Relaxed structures from a DFT study of Si on Ga's site at the As core of the 90° Shockley partial in GaAs (F-43m)

They can include metastable forms and reference structures, such as a clean host or a free molecule. Learned potentials proposed many of the starting structures, and made any amorphous part.

The defect in the dipole's cell (As288Ga287Si, charge -1), relaxed in r2SCAN:
576
Lattice="19.6274 -19.6999 0.0151 21.968 19.6999 -0.0305 0 0 16.0337" pbc="T T T"
As 10.981 -10.262 0.008
As 20.333 -6.973 0.004
As 27.202 -6.985 -0.003
Ga 29.507 -6.205 0.014
Ga 8.598 -6.119 0.006
Ga 22.652 -6.146 0.004
As 8.506 -3.661 0.008
As 22.78 -3.686 0.008
As 29.552 -3.749 0.002
Ga 3.813 -2.866 0.001
Ga 18.2 -2.868 0.004
Ga 25.106 -2.859 0.006
As 18.547 -0.424 0.008
Ga 1.11 0.416 0.007
Ga 7.91 0.399 0.05
Ga 20.876 0.418 0.007
As 21.143 2.87 0
Ga 30.566 3.602 0.029
Ga 23.474 3.704 0.001
Ga 16.64 3.75 -0.003
As 30.602 6.09 0.01
As 16.709 6.185 -0.002
As 23.582 6.161 -0.005
Ga 32.938 6.945 -0.018
Ga 19.002 6.993 -0.009
Ga 25.912 6.973 -0.001
As 12.129 9.419 -0.015
As 19.023 9.439 -0.01
As 25.947 9.436 -0.01
Ga 14.437 10.182 -0.004
Ga 21.32 10.266 -0.017
Ga 28.274 10.257 -0.004
As 14.422 12.61 0.014
As 28.249 12.722 -0.019
As 3.452 -0.415 0.066
Ga 31.863 -3.051 0.15
Ga 13.886 0.619 0.268
As 32.417 -0.625 0.535
Ga 11.643 0.61 1.298
As 34.717 -0.601 1.743
As 12.243 -3.57 1.844
Ga 12.18 -6.053 1.934
As 10.967 2.932 1.889
Ga 8.702 7.019 1.941
As 16.977 -16.821 1.998
Ga 19.281 -15.986 2.005
As 19.171 -13.532 2.003
As 26.045 -13.501 1.982
Ga 14.463 -12.764 2.003
Ga 21.478 -12.709 2.002
As 14.463 -10.275 1.998
As 21.447 -10.253 2.002
As 28.304 -10.249 1.986
Ga 30.608 -9.487 2.002
Ga 9.818 -9.397 2.017
Ga 16.8 -9.439 2.006
Ga 23.751 -9.419 2.004
As 30.601 -7.058 2.016
As 16.845 -6.968 2.013
As 23.788 -6.965 2.006
As 9.831 -6.903 2.005
Ga 32.91 -6.352 2.048
Ga 19.185 -6.152 2.01
Ga 26.096 -6.144 2.004
As 5.027 -3.67 2.014
As 19.321 -3.691 2.018
As 26.207 -3.683 2.011
Ga 35.104 -3.028 1.968
Ga 21.665 -2.854 2.013
Ga 28.534 -2.911 2.031
Ga 14.687 -2.81 1.974
As 22.014 -0.408 2.005
As 28.866 -0.416 2.009
Ga 17.501 0.409 2.03
Ga 24.393 0.419 1.989
Ga 39.28 0.426 1.959
As 4.237 2.874 1.99
As 17.716 2.867 2
As 24.64 2.872 1.995
Ga 34.167 3.526 1.981
Ga 20.019 3.699 2.003
Ga 27.009 3.659 2.012
Ga 6.491 3.757 1.953
Ga 13.21 3.822 1.964
As 34.088 6.04 1.978
As 27.088 6.132 1.996
As 13.268 6.241 1.995
As 20.127 6.155 1.996
Ga 29.436 6.933 2.022
Ga 15.574 6.985 2.002
Ga 22.435 6.987 1.998
As 15.581 9.419 2.011
As 22.472 9.446 1.99
As 29.464 9.423 1.998
Ga 17.869 10.243 1.993
Ga 24.786 10.272 1.991
As 17.831 12.691 1.987
As 24.762 12.733 1.982
Ga 20.116 13.524 1.979
Ga 27.081 13.568 1.988
As 20.008 15.975 1.964
Ga 22.286 16.816 1.965
As 21.967 19.273 1.969
As 32.889 -3.949 2.127
Ga 7.347 -2.792 2.054
As 15.211 -0.4 2.055
Ga 4.649 0.425 2.055
As 31.66 2.698 2.079
As 7.033 -0.338 2.195
Si 31.12 0.331 2.247
As 11.756 -0.362 3.627
Ga 11.194 -2.752 3.905
As 38.114 -0.432 3.912
Ga 35.715 0.365 3.891
Ga 9.856 3.806 3.917
As 9.846 6.238 3.935
As 20.439 -16.821 4.007
Ga 22.732 -15.989 4.011
As 15.67 -13.555 4.004
As 22.624 -13.535 4.006
Ga 17.994 -12.722 4.005
Ga 24.916 -12.704 4.001
As 10.981 -10.278 4.011
As 17.973 -10.262 4.005
As 24.881 -10.254 4.004
Ga 13.302 -9.397 3.994
Ga 20.294 -9.437 4.005
Ga 27.176 -9.437 3.995
As 20.34 -6.979 4.007
As 27.192 -6.995 4.009
As 13.325 -6.905 3.973
Ga 29.491 -6.216 4.018
Ga 15.682 -6.113 4.013
Ga 22.657 -6.142 4.009
Ga 8.675 -6.005 4.015
As 36.233 -3.756 4.004
As 22.793 -3.688 4.009
As 15.781 -3.646 4.024
As 8.702 -3.496 4.02
Ga 3.786 -2.877 4.006
Ga 18.166 -2.851 4.014
Ga 25.116 -2.854 4.028
As 32.284 -0.604 4.012
As 3.446 -0.421 4.007
As 25.477 -0.414 4.012
Ga 1.128 0.422 3.985
Ga 14.054 0.395 4.042
Ga 20.874 0.418 4.022
As 28.137 2.829 4.045
As 35.402 2.817 3.984
As 14.284 2.87 3.951
As 21.154 2.871 4.001
As 7.573 3 3.982
Ga 16.579 3.682 3.997
Ga 23.488 3.701 4.002
Ga 37.734 3.683 3.966
As 16.681 6.137 4.003
As 30.6 6.064 4.036
As 23.595 6.164 3.995
Ga 32.936 6.923 3.994
Ga 12.136 7.024 3.996
Ga 18.98 6.962 3.999
Ga 25.926 6.986 3.996
As 19.01 9.415 3.993
As 12.129 9.451 4.001
As 25.97 9.457 3.989
Ga 14.44 10.202 4.024
Ga 21.308 10.251 3.993
Ga 28.303 10.294 3.995
As 14.421 12.628 4.049
As 21.272 12.706 3.984
As 28.309 12.781 3.985
Ga 16.684 13.495 3.994
Ga 23.572 13.533 3.983
As 23.457 15.987 3.972
Ga 18.854 16.819 3.961
As 29.518 -3.78 4.056
Ga 31.783 -2.978 4.084
As 18.524 -0.408 4.072
Ga 30.535 3.566 4.113
Ga 27.849 0.369 4.154
Ga 8.072 0.611 4.281
Ga 10.31 0.601 5.32
Ga 39.265 0.413 5.929
As 10.94 2.925 5.898
As 16.955 -16.829 6.003
Ga 19.266 -15.997 6.008
As 19.162 -13.539 6.011
As 26.046 -13.497 6.018
Ga 14.492 -12.72 6.006
Ga 21.471 -12.716 6.011
As 21.44 -10.259 6.011
As 14.479 -10.248 5.994
As 28.313 -10.246 5.995
Ga 30.611 -9.458 6.016
Ga 9.817 -9.403 6.014
Ga 16.812 -9.43 6.006
Ga 23.743 -9.423 6.005
As 16.855 -6.969 6.002
As 23.779 -6.971 6.013
As 30.607 -7.027 6.026
As 9.829 -6.909 6.015
Ga 19.19 -6.154 6.007
Ga 12.176 -6.057 5.997
Ga 26.087 -6.149 6.015
As 5.003 -3.701 6.001
As 19.322 -3.699 6.004
As 26.198 -3.704 6.031
As 12.23 -3.569 5.996
Ga 21.66 -2.864 6.007
Ga 35.094 -2.916 6.003
Ga 7.308 -2.812 6.003
Ga 28.479 -2.802 6.044
As 34.791 -0.471 5.958
As 21.992 -0.418 6.009
Ga 4.474 0.416 6.044
Ga 24.318 0.425 5.996
As 4.234 2.88 6.003
As 17.695 2.862 6.006
As 24.618 2.877 6.011
Ga 34.195 3.64 6.016
Ga 13.23 3.715 5.963
Ga 20.013 3.685 6.001
Ga 26.974 3.703 6.027
Ga 6.498 3.761 6.01
As 20.123 6.145 6.001
As 34.139 6.118 5.997
As 13.256 6.165 5.983
As 27.072 6.162 6.008
Ga 29.424 6.949 6.023
Ga 8.71 7.014 5.955
Ga 15.555 6.959 6.007
Ga 22.435 6.974 5.999
As 15.575 9.401 6.022
As 22.469 9.433 5.995
As 29.46 9.433 6.002
Ga 17.868 10.226 5.997
Ga 24.784 10.257 5.993
As 17.837 12.671 5.988
As 24.753 12.716 5.985
Ga 20.116 13.529 5.987
Ga 27.069 13.544 5.982
As 20.007 15.985 5.972
Ga 22.289 16.825 5.976
As 21.989 19.286 5.962
Ga 32.897 -6.246 6.056
As 32.868 -3.815 6.099
Ga 14.643 -2.783 6.05
As 29.108 -0.459 6.065
As 6.753 -0.401 6.085
Ga 17.326 0.416 6.068
As 31.852 2.78 6.108
As 14.931 -0.333 6.192
Ga 32.353 0.348 6.254
As 10.201 -0.387 7.629
Ga 10.817 -2.776 7.903
Ga 27.742 0.365 7.873
Ga 35.94 0.384 7.887
Ga 9.872 3.775 7.918
As 20.43 -16.825 8.015
Ga 22.721 -15.995 8.017
As 15.676 -13.535 8.013
As 22.623 -13.537 8.015
Ga 17.997 -12.711 8.016
Ga 24.905 -12.675 8.009
As 10.977 -10.264 8.023
As 17.969 -10.252 8.015
As 24.879 -10.232 8.011
Ga 13.31 -9.424 8.002
Ga 20.289 -9.434 8.015
Ga 27.182 -9.429 8
As 20.325 -6.977 8.018
As 27.203 -6.985 8.015
As 13.355 -6.949 7.98
Ga 22.641 -6.15 8.016
Ga 29.504 -6.192 8.03
Ga 8.598 -6.119 8.02
Ga 15.704 -6.143 8.009
As 36.234 -3.796 7.983
As 8.506 -3.661 8.022
As 15.833 -3.686 8.006
As 22.757 -3.696 8.021
As 29.551 -3.748 8.033
Ga 3.814 -2.867 8.018
Ga 18.194 -2.871 8.013
Ga 25.072 -2.858 8.01
As 18.536 -0.427 8.012
As 25.387 -0.415 8.009
As 38.238 -0.438 7.967
Ga 1.118 0.416 8.03
Ga 20.859 0.418 7.998
As 28.128 2.823 8.01
As 35.436 2.818 8.001
As 7.629 2.881 7.99
As 21.139 2.868 8.011
As 14.359 3 8.001
Ga 16.642 3.748 8.011
Ga 23.471 3.702 8.011
Ga 37.744 3.707 7.987
As 30.589 6.078 8.025
As 9.841 6.21 7.954
As 16.711 6.184 8.012
As 23.582 6.159 8.009
Ga 32.924 6.941 7.996
Ga 12.138 6.988 7.982
Ga 19.004 6.99 8.006
Ga 25.911 6.979 8.014
As 12.132 9.42 7.99
As 19.024 9.437 8.004
As 25.947 9.439 8.004
Ga 14.428 10.217 8.02
Ga 21.321 10.263 7.999
Ga 28.276 10.253 8.007
As 14.402 12.656 8.046
As 21.283 12.718 7.991
As 28.25 12.72 7.994
Ga 16.689 13.467 7.989
Ga 23.585 13.543 7.99
As 23.478 15.998 7.98
Ga 18.852 16.798 7.982
As 3.457 -0.415 8.085
Ga 7.911 0.399 8.065
Ga 30.532 3.58 8.068
Ga 31.855 -3.025 8.177
Ga 13.89 0.617 8.282
As 32.36 -0.635 8.637
Ga 11.646 0.609 9.313
As 34.666 -0.61 9.719
Ga 12.181 -6.052 9.95
As 12.244 -3.569 9.86
As 10.969 2.931 9.904
As 16.979 -16.818 10.01
Ga 19.283 -15.985 10.019
As 19.169 -13.533 10.017
As 26.045 -13.504 9.997
Ga 14.464 -12.75 10.018
Ga 21.475 -12.714 10.017
As 14.464 -10.266 10.014
As 21.44 -10.259 10.017
As 28.306 -10.255 9.999
Ga 30.616 -9.505 10.009
Ga 9.816 -9.393 10.03
Ga 16.799 -9.436 10.022
Ga 23.742 -9.429 10.018
As 30.607 -7.081 10.015
As 16.84 -6.968 10.029
As 23.77 -6.979 10.019
As 9.831 -6.9 10.02
Ga 19.177 -6.155 10.024
Ga 26.075 -6.165 10.014
As 5.03 -3.672 10.03
As 19.301 -3.695 10.034
As 26.162 -3.712 10.014
Ga 35.097 -3.02 9.987
Ga 21.637 -2.86 10.022
Ga 28.467 -2.914 10.026
Ga 14.688 -2.81 9.991
As 28.705 -0.455 9.96
As 21.926 -0.41 10.029
Ga 17.505 0.406 10.046
Ga 24.26 0.433 9.996
Ga 39.288 0.43 9.978
As 4.237 2.872 10.006
As 17.716 2.863 10.015
As 24.616 2.876 10.018
Ga 34.137 3.564 9.996
Ga 20.018 3.695 10.019
Ga 26.99 3.678 10.016
Ga 6.491 3.755 9.969
Ga 13.211 3.821 9.979
As 27.077 6.146 10.018
As 34.093 6.067 9.993
As 13.269 6.24 10.008
As 20.128 6.151 10.012
Ga 29.429 6.938 10.032
Ga 8.703 7.014 9.955
Ga 15.574 6.985 10.014
Ga 22.436 6.985 10.013
As 15.58 9.421 10.02
As 22.473 9.444 10.006
As 29.463 9.427 10.014
Ga 17.871 10.239 10.01
Ga 24.787 10.273 10.007
As 17.835 12.684 10.003
As 24.764 12.733 9.998
Ga 20.119 13.521 9.996
Ga 27.084 13.566 10.003
As 20.013 15.974 9.982
Ga 22.29 16.815 9.983
As 21.972 19.272 9.993
Ga 32.894 -6.304 10.1
Ga 7.35 -2.792 10.07
As 15.213 -0.4 10.072
Ga 4.654 0.424 10.074
As 31.687 2.752 10.11
As 32.855 -3.878 10.199
As 7.037 -0.338 10.211
Ga 30.974 0.374 10.376
As 11.759 -0.362 11.645
Ga 35.689 0.404 11.842
Ga 11.196 -2.751 11.922
As 38.08 -0.431 11.909
Ga 27.634 0.398 11.944
Ga 9.857 3.803 11.934
As 20.438 -16.824 12.022
Ga 22.73 -15.994 12.028
As 15.673 -13.546 12.016
As 22.617 -13.544 12.022
Ga 17.997 -12.72 12.02
Ga 24.909 -12.72 12.017
As 10.98 -10.264 12.028
As 17.971 -10.261 12.021
As 24.865 -10.274 12.019
Ga 27.161 -9.475 12.009
Ga 13.304 -9.39 12.01
Ga 20.29 -9.441 12.021
As 20.328 -6.984 12.023
As 27.157 -7.043 12.017
As 13.325 -6.901 11.991
Ga 29.467 -6.332 12.017
Ga 22.642 -6.153 12.021
Ga 15.682 -6.111 12.032
Ga 8.677 -6.004 12.032
As 29.452 -3.919 12.009
As 36.236 -3.764 12.01
As 22.758 -3.698 12.023
As 15.779 -3.645 12.044
As 8.704 -3.495 12.038
Ga 3.79 -2.879 12.023
Ga 18.162 -2.852 12.038
Ga 25.072 -2.872 12.014
As 3.45 -0.423 12.026
As 25.33 -0.419 12.014
Ga 1.132 0.421 12.003
As 28.134 2.829 12.04
As 14.283 2.87 11.968
As 21.145 2.872 12.025
As 35.41 2.85 11.981
As 7.573 2.998 11.998
Ga 16.581 3.677 12.012
Ga 23.475 3.708 12.019
Ga 37.748 3.695 11.975
As 16.682 6.132 12.014
As 9.845 6.234 11.952
As 23.591 6.169 12.017
Ga 32.935 6.942 12.004
Ga 12.137 7.017 12.012
Ga 18.981 6.958 12.015
Ga 25.921 6.996 12.014
As 12.129 9.443 12.017
As 19.013 9.41 12.01
As 25.968 9.464 12.009
Ga 14.441 10.191 12.035
Ga 21.31 10.248 12.01
Ga 28.302 10.297 12.012
As 21.276 12.703 12
As 28.31 12.783 12.003
Ga 16.689 13.485 12.01
Ga 23.576 13.532 12
As 23.462 15.986 11.989
Ga 18.852 16.817 11.973
As 18.509 -0.408 12.103
Ga 14.058 0.395 12.061
Ga 20.85 0.421 12.064
Ga 30.555 3.606 12.101
As 30.591 6.094 12.063
As 14.426 12.618 12.063
Ga 31.669 -3.054 12.198
Ga 8.074 0.61 12.298
As 31.137 -0.649 12.696
Ga 10.311 0.6 13.337
As 28.871 -0.619 13.792
As 34.79 -0.48 13.894
Ga 39.243 0.415 13.931
As 10.939 2.924 13.916
As 16.956 -16.828 14.014
Ga 19.269 -15.999 14.024
As 19.158 -13.542 14.028
As 26.043 -13.502 14.035
Ga 14.508 -12.704 14.021
Ga 21.468 -12.723 14.029
As 21.432 -10.267 14.028
As 28.309 -10.257 14.013
As 14.486 -10.236 14.011
Ga 30.612 -9.481 14.039
Ga 9.818 -9.399 14.034
Ga 16.818 -9.424 14.024
Ga 23.734 -9.44 14.022
As 30.604 -7.052 14.045
As 16.858 -6.965 14.021
As 23.758 -6.991 14.027
As 9.83 -6.906 14.035
Ga 19.193 -6.151 14.028
Ga 26.064 -6.197 14.024
Ga 12.177 -6.055 14.016
As 26.128 -3.751 14.027
As 5.004 -3.701 14.019
As 19.323 -3.697 14.028
As 12.231 -3.567 14.016
Ga 28.428 -3.022 13.994
Ga 21.661 -2.862 14.034
Ga 35.083 -2.945 13.997
Ga 7.31 -2.812 14.021
As 21.992 -0.415 14.049
Ga 24.315 0.437 14.043
As 4.233 2.878 14.021
As 17.692 2.863 14.028
As 24.613 2.885 14.029
Ga 13.23 3.715 13.983
Ga 20.009 3.686 14.026
Ga 26.966 3.703 14.01
Ga 34.233 3.688 14.022
Ga 6.497 3.758 14.028
As 20.121 6.146 14.022
As 13.254 6.164 14.003
As 27.072 6.163 14.024
As 34.154 6.151 14.006
Ga 15.557 6.947 14.019
Ga 8.708 7.005 13.974
Ga 22.432 6.977 14.02
Ga 29.42 6.963 14.045
As 15.581 9.385 14.029
As 22.469 9.435 14.015
As 29.458 9.443 14.025
Ga 17.87 10.221 14.012
Ga 24.783 10.259 14.014
As 17.842 12.668 14.002
As 24.753 12.717 14.004
Ga 20.12 13.528 14
Ga 27.07 13.545 14.001
As 20.011 15.986 13.982
Ga 22.291 16.826 13.989
As 21.975 19.285 13.97
Ga 32.903 -6.296 14.074
As 32.871 -3.862 14.127
Ga 14.643 -2.782 14.072
As 6.754 -0.402 14.103
Ga 4.475 0.415 14.062
Ga 17.323 0.417 14.1
As 31.902 2.83 14.111
As 14.929 -0.332 14.216
Ga 32.549 0.448 14.331
As 10.2 -0.388 15.647
Ga 10.816 -2.776 15.922
Ga 27.93 0.423 15.945
Ga 35.913 0.367 15.879
Ga 9.871 3.773 15.937
As 20.428 -16.825 16.032
Ga 22.72 -15.995 16.034
As 15.677 -13.538 16.03
As 22.622 -13.537 16.033
Ga 18 -12.712 16.035
Ga 24.905 -12.676 16.027
As 17.971 -10.251 16.034
As 24.879 -10.232 16.028
Ga 13.314 -9.421 16.021
Ga 20.293 -9.432 16.035
Ga 27.183 -9.431 16.018
As 13.358 -6.947 15.999
Ga 15.707 -6.141 16.029
As 36.236 -3.789 15.987
As 15.838 -3.684 16.027
As 25.534 -0.417 15.983
As 38.223 -0.44 15.971
As 35.444 2.81 16
As 7.628 2.88 16.009
As 28.169 2.864 15.992
As 14.357 3.001 16.02
Ga 37.755 3.703 16.005
As 9.838 6.208 15.974
Ga 12.135 6.987 16.005
As 21.282 12.72 16.008
Ga 16.692 13.467 16
Ga 23.584 13.545 16.008
As 23.476 16 15.996
Ga 18.857 16.798 15.989
